Relaxed point defects in AlCuMo2O8 (P-1)

Each is one defect in a periodic cell, named by the atoms that it adds and removes. Nearby atoms may have rearranged, and its site needn't be the most stable one. Unless it was free, the lattice is the bulk crystal's, which may come from another functional.

One O vacancy (Al5Cu5Mo10O39, charge +2), loosely relaxed in r2SCAN:
59
Lattice="8.3996 4.5499 0.0028 -3.652 5.2442 -7.2275 -6.9322 3.8745 7.2245" pbc="T T T"
O 3.224 9.596 -6.35
O -2.642 4.748 -5.743
Mo 1.912 8.534 -5.729
O -3.014 7.613 -4.592
Cu -1.964 6.029 -4.402
O 2.246 8.119 -4.05
Cu 3.818 7.346 -3.587
Cu 1.263 11.638 -3.648
O -0.459 6.217 -3.286
O -5.517 6.421 -3.203
O 5.409 6.596 -3.159
O 1.81 5.139 -1.654
Mo 0.177 5.878 -1.681
Mo -2.294 10.297 -1.738
Mo 5.824 5.997 -1.558
O -0.728 9.605 -1.61
Mo -5.171 5.909 -1.547
O -6.119 9.679 -1.464
O -3.581 5.126 -1.439
O 4.571 4.846 -1.089
O -3.453 9.284 -0.955
O 1.964 9.362 -0.969
O -0.973 4.797 -0.898
O -2.302 11.832 -0.903
O 2.841 2.852 -0.71
O 0.242 7.352 -0.714
O -5.155 7.347 -0.537
O -2.611 2.788 -0.44
Al 2.947 4.642 -0.209
Al -2.199 13.483 -0.145
Al 0.403 9.054 -0.012
Al -2.547 4.58 0.064
Al -5.116 9.115 0.061
O 3.01 6.406 0.415
O 0.359 10.892 0.436
O -4.999 10.916 0.56
O -2.458 6.339 0.727
O 1.356 4.442 0.887
O -1.213 8.876 0.918
O -6.691 8.833 0.991
O -4.095 4.307 1.086
O 3.987 4.077 1.361
Mo -7.947 7.721 1.517
Mo 3.012 7.74 1.548
O 1.415 8.53 1.488
O -4.035 8.63 1.531
O -1.381 4.049 1.585
Mo -2.454 7.841 1.63
Mo 0.266 3.977 2.159
O -7.524 7.125 3.109
O 3.284 7.069 3.171
O -2.031 7.504 3.328
Cu -5.99 6.299 3.541
Cu -0.666 6.378 3.6
O 0.699 5.15 3.692
O -4.432 5.493 3.957
Mo -4.065 5.203 5.652
O 0.54 9.144 5.748
O -5.349 4.185 6.368

One O vacancy (Al5Cu5Mo10O39, charge +1, atomic moments summing to 0.9 μB), loosely relaxed in r2SCAN:
59
Lattice="8.3996 4.5499 0.0028 -3.652 5.2442 -7.2275 -6.9322 3.8745 7.2245" pbc="T T T"
O 3.211 9.625 -6.308
O -2.625 4.738 -5.72
Mo 1.907 8.542 -5.708
O -3.091 7.544 -4.714
Cu -1.96 6.05 -4.388
O 2.248 8.116 -4.03
Cu 3.817 7.329 -3.581
Cu 1.217 11.674 -3.628
O -0.436 6.204 -3.303
O -5.563 6.459 -3.163
O 5.405 6.568 -3.159
O 1.819 5.134 -1.659
Mo 0.182 5.867 -1.691
O -0.594 9.713 -1.669
Mo -2.275 10.262 -1.674
O -3.558 5.143 -1.473
Mo -5.162 5.911 -1.532
Mo 5.814 5.979 -1.549
O -6.173 9.641 -1.432
O 4.556 4.836 -1.075
O 2.013 9.308 -0.981
O -0.969 4.776 -0.92
O -3.537 9.253 -0.949
O 2.849 2.854 -0.683
O 0.226 7.346 -0.738
O -2.277 11.764 -0.696
O -5.183 7.307 -0.471
O -2.621 2.787 -0.449
Al 2.931 4.646 -0.178
Al 0.378 9.095 -0.12
Al -2.213 13.434 -0.118
Al -2.538 4.588 0.064
Al -5.088 9.109 0.066
O 3.009 6.424 0.389
O 0.437 10.91 0.455
O -5.022 10.929 0.584
O -2.45 6.375 0.664
O -1.229 8.935 0.838
O 1.355 4.46 0.884
O -4.13 4.361 1.033
O -6.67 8.85 1.025
O 3.985 4.096 1.384
O 1.375 8.537 1.436
Mo -7.924 7.73 1.538
Mo 2.981 7.782 1.498
O -1.432 4.085 1.58
Mo -2.419 7.864 1.587
O -4.019 8.625 1.582
Mo 0.239 3.954 2.138
O -7.52 7.139 3.143
O 3.269 7.14 3.125
O -1.893 7.495 3.249
Cu -5.976 6.323 3.551
Cu -0.566 6.319 3.562
O 0.684 4.977 3.7
O -4.424 5.513 3.968
Mo -4.086 5.207 5.673
O 0.513 9.101 5.766
O -5.389 4.216 6.386

One Al vacancy (Al4Cu5Mo10O40, charge -3), loosely relaxed in r2SCAN:
59
Lattice="8.3996 4.5499 0.0028 -3.652 5.2442 -7.2275 -6.9322 3.8745 7.2245" pbc="T T T"
Mo 1.746 8.604 -5.611
O -2.352 4.732 -5.098
O -3.086 7.843 -4.298
Cu -1.944 6.373 -4.134
O 2.006 8.369 -3.844
Cu 3.503 7.422 -3.552
O 4.996 6.469 -3.313
O -0.286 6.341 -3.219
O -5.533 6.567 -3.064
O 1.845 5.123 -1.708
Mo 5.607 5.887 -1.744
Mo 0.236 5.892 -1.615
O -3.564 5.174 -1.508
Mo -5.16 5.951 -1.458
O -0.572 9.753 -1.473
O -5.909 9.748 -1.37
Mo -2.244 10.428 -1.36
O 4.427 4.723 -1.086
O -0.995 4.783 -0.977
O 2.009 9.351 -0.903
O 2.704 2.724 -0.75
O -3.415 9.168 -0.794
O -2.667 2.772 -0.706
O 0.289 7.359 -0.632
O -5.174 7.313 -0.365
Al 2.81 4.495 -0.172
O -2.276 11.673 -0.222
Al -2.556 4.516 -0.003
Al 0.37 9.153 -0.001
O 0.09 1.995 0.22
Al -4.996 9.174 0.168
O 2.988 6.355 0.362
O -2.475 6.31 0.629
O -4.89 10.945 0.746
O 0.482 10.897 0.703
O 1.229 4.501 0.79
O -4.195 4.317 0.899
O -1.191 8.885 0.974
O 6.42 4.598 1.064
O -6.614 8.947 1.083
Mo 0.058 3.241 1.357
O 3.723 3.92 1.366
O -1.614 3.916 1.47
Mo 2.974 7.718 1.455
O 1.379 8.495 1.503
Mo -2.421 7.777 1.612
Mo -7.792 7.78 1.741
O -4.03 8.546 1.704
O 3.346 7.102 3.061
O -1.9 7.328 3.216
O -7.179 7.2 3.309
Cu -5.685 6.247 3.547
Cu -3.467 1.938 3.611
O -4.189 5.299 3.839
Cu -0.243 7.298 4.133
O 0.9 5.827 4.295
O 0.167 8.936 5.096
Mo -3.931 5.065 5.605
O -4.954 3.827 6.158

One Al vacancy (Al4Cu5Mo10O40, charge -2, atomic moments summing to 1 μB), loosely relaxed in r2SCAN:
59
Lattice="8.3996 4.5499 0.0028 -3.652 5.2442 -7.2275 -6.9322 3.8745 7.2245" pbc="T T T"
Mo 1.748 8.612 -5.62
O -2.318 4.764 -5.03
O -3.126 7.839 -4.281
Cu -1.998 6.407 -4.089
O 1.997 8.408 -3.848
Cu 3.49 7.462 -3.544
O -0.303 6.296 -3.265
O 4.968 6.491 -3.305
O -5.533 6.584 -3.045
Mo 5.593 5.894 -1.757
O 1.819 5.117 -1.705
Mo 0.224 5.888 -1.637
O -3.551 5.196 -1.507
O -0.571 9.744 -1.457
Mo -5.159 5.961 -1.447
O -5.906 9.756 -1.353
Mo -2.229 10.425 -1.352
O 4.407 4.743 -1.114
O -0.994 4.794 -0.977
O -8.601 9.071 -1.031
O 2.011 9.359 -0.892
O 2.695 2.73 -0.764
O -3.406 9.178 -0.806
O -2.648 2.767 -0.72
O 0.278 7.356 -0.668
O -5.163 7.321 -0.352
Al 2.804 4.49 -0.173
O -2.259 11.664 -0.216
Al -2.571 4.523 -0.01
Al 0.386 9.146 0.007
O 0.073 2.004 0.212
Al -4.989 9.179 0.169
O 2.978 6.348 0.349
O -2.464 6.313 0.665
O 0.462 10.902 0.717
O 1.22 4.49 0.803
O -4.88 10.94 0.759
O -4.197 4.31 0.889
O 6.416 4.599 1.026
O -1.192 8.875 0.974
O -6.593 8.927 1.11
Mo 0.043 3.244 1.348
O 3.721 3.913 1.349
Mo 2.972 7.708 1.444
O -1.615 3.925 1.454
O 1.365 8.473 1.504
Mo -2.41 7.781 1.635
O -4.005 8.553 1.701
Mo -7.777 7.775 1.753
O 3.346 7.086 3.043
O -7.151 7.178 3.301
O -1.883 7.373 3.262
Cu -5.674 6.206 3.539
Cu -3.467 1.938 3.612
O -4.18 5.26 3.844
Cu -0.189 7.259 4.086
O 0.941 5.829 4.276
O 0.132 8.901 5.026
Mo -3.933 5.057 5.616

One interstitial Al atom (Al6Cu5Mo10O40, charge +2, atomic moments summing to 0.9 μB), loosely relaxed in r2SCAN:
61
Lattice="8.3996 4.5499 0.0028 -3.652 5.2442 -7.2275 -6.9322 3.8745 7.2245" pbc="T T T"
O 3.512 9.527 -6.181
Mo 2.003 8.477 -5.709
O -2.587 4.879 -5.028
Al -3.927 6.083 -4.893
O 2.171 7.904 -4.072
O -3.28 7.483 -3.879
Cu 1.413 11.486 -3.872
Cu 3.701 7.069 -3.673
O -5.367 6.019 -3.645
Cu -1.562 7.071 -3.497
O 5.347 6.521 -3.252
O 0.055 6.356 -3.203
Mo -2.35 10.333 -1.837
Mo -5.171 5.913 -1.739
Mo 5.796 6.064 -1.616
O 1.95 5.111 -1.476
Mo 0.373 5.941 -1.521
O -6.122 9.656 -1.484
O -0.743 9.686 -1.549
O -3.665 5.101 -1.44
O 1.909 9.537 -1.063
O -2.453 11.957 -1.116
O 4.667 4.866 -0.98
O -0.931 4.897 -0.923
O -3.475 9.351 -0.937
O -5.166 7.385 -0.815
O 2.983 2.792 -0.555
O 0.381 7.425 -0.576
O -2.59 2.885 -0.543
O -8.956 9.26 -0.478
Al 3.03 4.62 -0.045
Al -5.086 9.108 0.01
Al 0.36 9.212 0.038
Al -2.457 4.643 0.116
O 3.08 6.44 0.487
O -2.514 6.463 0.503
O -4.986 10.972 0.475
O 0.257 11.06 0.571
O -0.083 1.946 0.934
O -1.179 8.916 1.025
O -6.68 8.957 0.973
O 1.586 4.293 1.057
O -4.045 4.354 1.065
O 4.174 4.16 1.458
O -4.083 8.634 1.5
O 1.525 8.698 1.48
Mo -2.478 7.847 1.57
Mo 3.074 7.811 1.579
Mo -7.987 7.925 1.612
O -1.431 4.286 1.666
Mo 0.212 3.575 1.891
O -7.374 7.281 3.099
O 3.48 7.147 3.185
O -2.138 7.292 3.211
Cu -0.79 6.087 3.429
O 0.726 5.047 3.653
Cu -6.036 6.274 3.679
O -4.625 5.358 4.261
O 0.534 9.276 5.552
Mo -4.079 5.108 5.893
Al 1.346 8.357 6.808

O in place of one Al atom (Al4Cu5Mo10O41, charge +1), loosely relaxed in r2SCAN:
60
Lattice="8.3996 4.5499 0.0028 -3.652 5.2442 -7.2275 -6.9322 3.8745 7.2245" pbc="T T T"
O -3.784 5.238 -6.15
Mo 1.837 8.613 -5.862
O 3.323 10.006 -5.864
O -2.853 4.838 -4.947
O -3.035 7.737 -4.442
O 2.234 8.116 -4.239
Cu -1.975 6.299 -3.998
Cu 3.429 7.007 -3.576
O -0.234 6.194 -3.28
O -5.459 6.449 -3.196
O 4.809 6.07 -2.989
O 2.021 5.149 -1.608
O -3.453 5.178 -1.599
Mo -5.086 5.904 -1.567
Mo 0.374 5.855 -1.647
Mo -2.275 10.403 -1.573
Mo 5.772 5.849 -1.549
O -0.65 9.641 -1.529
O -6.35 9.64 -1.412
O -3.626 9.295 -1.164
O -0.825 4.769 -0.953
O 2.05 9.318 -1.048
O -2.563 2.826 -0.699
O 0.369 7.332 -0.716
O 2.918 2.845 -0.488
O 4.933 4.573 -0.532
O -5.153 7.305 -0.524
O -2.351 11.6 -0.372
Al -2.472 4.609 -0.057
O -8.676 9.144 -0.102
Al 0.428 9.112 -0.118
O 0.249 2.271 -0.012
Al 2.962 4.626 0.006
Al -5.065 9.115 -0.038
O 3.214 6.418 0.391
O 0.501 10.972 0.426
O -2.391 6.41 0.49
O -5.115 10.972 0.494
O -4.111 4.457 0.828
O 1.385 4.621 0.944
O -1.082 8.879 0.975
O -6.497 8.715 1.191
Mo 0.156 3.364 1.296
O -1.51 4.028 1.443
Mo -8.006 7.852 1.388
Mo 3.092 7.85 1.42
O 1.481 8.6 1.411
O -3.919 8.724 1.426
Mo -2.392 7.827 1.52
O 3.894 4.037 1.63
O -7.803 7.177 3.016
O 3.535 7.381 3.053
O -2.107 7.284 3.183
Cu -3.307 2.066 3.534
Cu -0.489 6.638 3.638
Cu -6.891 5.894 4.023
O 1.08 5.886 4.044
O -5.169 5.315 4.523
O 0.413 9.227 5.079
Mo -4.299 5.122 6.041

Cu in place of one O atom (Al5Cu6Mo10O39, charge +3), loosely relaxed in r2SCAN:
60
Lattice="8.3996 4.5499 0.0028 -3.652 5.2442 -7.2275 -6.9322 3.8745 7.2245" pbc="T T T"
O 3.176 9.645 -6.444
O -2.69 4.632 -5.775
Mo 1.952 8.532 -5.697
O -3.08 7.586 -4.539
O 2.428 8.155 -4.058
Cu -1.561 6.816 -3.983
Cu 3.924 7.332 -3.492
Cu 1.242 11.646 -3.54
O -0.047 6.236 -3.209
O -5.55 6.376 -3.139
O 5.396 6.501 -2.888
Mo -2.303 10.289 -1.679
Cu -0.327 2.907 -1.571
O 1.943 5.144 -1.479
Mo 0.318 5.832 -1.546
Mo -5.199 5.875 -1.487
O -0.733 9.6 -1.505
O -3.596 5.09 -1.385
O -6.086 9.731 -1.44
O 7.646 5.568 -1.309
Mo 5.801 5.907 -1.303
O -0.931 4.604 -0.958
O -2.38 11.88 -0.956
O 4.615 4.648 -0.927
O -3.452 9.279 -0.886
O 1.942 9.31 -0.913
O 0.228 7.274 -0.561
O 2.751 2.787 -0.523
O -5.203 7.33 -0.5
O -2.772 2.728 -0.247
Al -2.144 13.48 -0.102
Al 3.001 4.568 0.004
Al -2.604 4.571 0.114
Al 0.405 9.044 0.086
Al -5.141 9.1 0.105
O 0.428 10.879 0.55
O 3.072 6.347 0.588
O -4.971 10.901 0.628
O -2.377 6.326 0.687
O 1.306 4.467 0.974
O -6.75 8.888 1.018
O -1.22 8.89 1.003
O -4.137 4.363 1.181
O 3.972 3.995 1.543
O -1.418 4.031 1.594
Mo -7.988 7.752 1.555
Mo -2.46 7.805 1.641
O 1.404 8.483 1.572
O -4.06 8.553 1.556
Mo 3.018 7.741 1.66
Mo 0.204 3.974 2.224
O -7.566 7.257 3.206
O 3.285 7.139 3.307
O -2.078 7.435 3.337
Cu -0.728 6.304 3.649
Cu -5.972 6.463 3.582
O 0.669 5.111 3.754
O -4.444 5.626 4.05
Mo -4.056 5.206 5.719
O -5.28 4.073 6.343

Cu in place of one O atom (Al5Cu6Mo10O39, charge +2, atomic moments summing to 0.9 μB), loosely relaxed in r2SCAN:
60
Lattice="8.3996 4.5499 0.0028 -3.652 5.2442 -7.2275 -6.9322 3.8745 7.2245" pbc="T T T"
O 3.168 9.64 -6.435
O -2.714 4.549 -5.802
Mo 1.936 8.549 -5.681
O -3.009 7.543 -4.766
Cu -1.53 6.875 -4.008
O 2.413 8.185 -4.036
Cu 3.899 7.336 -3.481
Cu 1.262 11.707 -3.526
O -0.07 6.273 -3.156
O -5.542 6.429 -3.093
O 5.369 6.488 -2.896
Mo -2.303 10.198 -1.655
Cu -0.315 2.884 -1.513
O 1.978 5.165 -1.527
Mo 0.334 5.824 -1.518
Mo -5.184 5.879 -1.459
O -0.664 9.597 -1.516
O -3.579 5.097 -1.399
O -6.112 9.705 -1.405
O 7.626 5.553 -1.314
Mo 5.788 5.91 -1.306
O -0.926 4.587 -0.96
O -2.43 11.864 -1.001
O 4.608 4.655 -0.909
O 1.972 9.279 -0.924
O -3.494 9.249 -0.788
O 2.766 2.798 -0.507
O 0.245 7.256 -0.522
O -5.212 7.3 -0.426
O -2.788 2.74 -0.261
Al -2.169 13.411 -0.135
Al 2.975 4.597 0.017
Al 0.393 9.058 0.036
Al -2.59 4.588 0.127
Al -5.128 9.092 0.146
O 0.482 10.885 0.53
O -2.382 6.373 0.63
O 3.09 6.393 0.563
O -5.012 10.905 0.67
O 1.308 4.545 0.898
O -6.757 8.9 1.047
O -1.218 8.934 1
O -4.163 4.429 1.141
O 3.967 4.035 1.556
O -1.497 4.051 1.611
Mo -7.991 7.74 1.552
Mo -2.44 7.822 1.631
Mo 3.014 7.786 1.633
O 1.396 8.514 1.555
O -4.059 8.55 1.643
Mo 0.183 3.974 2.14
O -7.584 7.232 3.205
O 3.319 7.205 3.279
O -1.977 7.381 3.286
Cu -0.672 6.195 3.628
Cu -5.986 6.463 3.611
O 0.638 4.902 3.793
O -4.446 5.642 4.075
Mo -4.064 5.209 5.745
O -5.302 4.088 6.361

Mo in place of one O atom (Al5Cu5Mo11O39, charge +3, atomic moments summing to 0.9 μB), loosely relaxed in r2SCAN:
60
Lattice="8.3996 4.5499 0.0028 -3.652 5.2442 -7.2275 -6.9322 3.8745 7.2245" pbc="T T T"
O 3.196 9.516 -6.413
O -2.634 4.55 -5.838
Mo 1.952 8.425 -5.814
O 2.31 8.052 -4.123
Cu -2.186 7.345 -3.694
Cu 3.912 7.441 -3.562
Cu -7.006 7.274 -3.495
Mo -4.355 8.758 -3.37
O 5.502 6.812 -2.992
O -5.23 6.962 -3.013
O -0.807 6.24 -2.92
O -6.012 9.492 -1.77
O -0.674 9.609 -1.686
O 1.679 5.065 -1.57
Mo -2.281 10.244 -1.618
Mo 5.834 6.038 -1.456
Mo 0.077 5.818 -1.449
Mo -5.098 5.895 -1.433
O -3.538 5.128 -1.227
O -3.576 8.986 -1.208
O 4.511 4.911 -1.123
O 1.999 9.332 -1.072
O 2.93 2.743 -0.762
O -2.283 11.767 -0.804
O 0.279 7.324 -0.596
O -0.86 4.693 -0.367
O -5.201 7.171 -0.281
O -2.519 2.745 -0.198
Al 2.971 4.562 -0.172
Al -5.122 9.084 -0.001
Al 0.41 9.069 -0.001
Al -2.564 4.523 0.359
O -4.939 10.865 0.36
O 0.491 10.852 0.45
O 2.987 6.358 0.458
O 0.185 1.684 0.702
O -6.787 8.973 0.75
O -1.319 8.951 0.732
O -2.481 6.305 0.937
O 1.535 4.307 1.052
O -4.169 4.26 1.198
O 4.051 3.995 1.31
Mo -7.926 7.767 1.428
Mo 0.224 3.24 1.459
O 1.383 8.475 1.503
O -4.057 8.661 1.499
Mo 2.963 7.651 1.627
Mo -2.462 7.916 1.638
O -1.483 3.972 2.114
O -7.422 7.368 3.059
O 3.333 6.981 3.237
O -1.944 7.779 3.321
Cu -5.922 6.466 3.487
Cu -0.649 6.579 3.712
O 0.544 5.217 3.946
O -4.431 5.548 3.92
Mo -4.006 5.115 5.558
O 0.48 9.074 5.7
O -5.305 4.08 6.161
Al 1.508 8.396 7.128

Mo in place of one O atom (Al5Cu5Mo11O39, charge +1, atomic moments summing to 0.9 μB), loosely relaxed in r2SCAN:
60
Lattice="8.3996 4.5499 0.0028 -3.652 5.2442 -7.2275 -6.9322 3.8745 7.2245" pbc="T T T"
O 3.114 9.513 -6.406
O -2.695 4.41 -5.862
Mo 1.9 8.405 -5.783
O 2.27 8.025 -4.095
Cu -1.985 7.471 -3.627
Cu -7.025 7.339 -3.487
Cu 3.876 7.428 -3.544
Mo -4.166 8.958 -3.167
O -0.603 6.289 -3.041
O 5.463 6.8 -2.978
O -5.277 6.994 -2.96
Mo -2.33 10.261 -1.759
O -6.005 9.514 -1.741
O -0.734 9.518 -1.678
O 1.736 5.032 -1.589
Mo 0.139 5.825 -1.508
Mo -5.117 5.965 -1.427
Mo 5.804 6.035 -1.435
O -3.559 5.181 -1.233
O 1.98 9.359 -1.156
O 4.494 4.897 -1.066
O -3.576 8.919 -1.122
O -2.477 11.811 -0.908
O 2.931 2.701 -0.728
O -0.947 4.756 -0.59
O 0.325 7.305 -0.597
O -2.545 2.754 -0.212
O -5.268 7.165 -0.173
Al 2.919 4.535 -0.135
Al 0.385 9.082 -0.112
Al -5.088 9.052 0.033
Al -2.49 4.525 0.398
O -4.965 10.839 0.417
O 0.479 10.867 0.351
O 2.976 6.334 0.502
O -6.826 9.017 0.723
O 0.162 1.557 0.863
O -1.227 8.907 0.856
O 1.456 4.251 0.983
O -2.461 6.307 0.954
O -4.129 4.255 1.186
O 3.981 3.944 1.351
Mo -7.946 7.754 1.356
O 1.431 8.555 1.437
Mo 0.275 3.123 1.645
Mo 2.972 7.681 1.618
O -4.045 8.675 1.562
Mo -2.444 7.913 1.673
O -1.372 3.966 2.016
O -7.422 7.309 2.971
O 3.318 7.082 3.256
O -1.985 7.755 3.377
Cu -5.931 6.426 3.462
Cu -0.6 6.608 3.604
O 0.732 5.371 3.663
O -4.457 5.528 3.979
Mo -4.013 5.068 5.607
O 0.476 9.134 5.724
O -5.324 4.027 6.205
Al 1.443 8.331 7.128
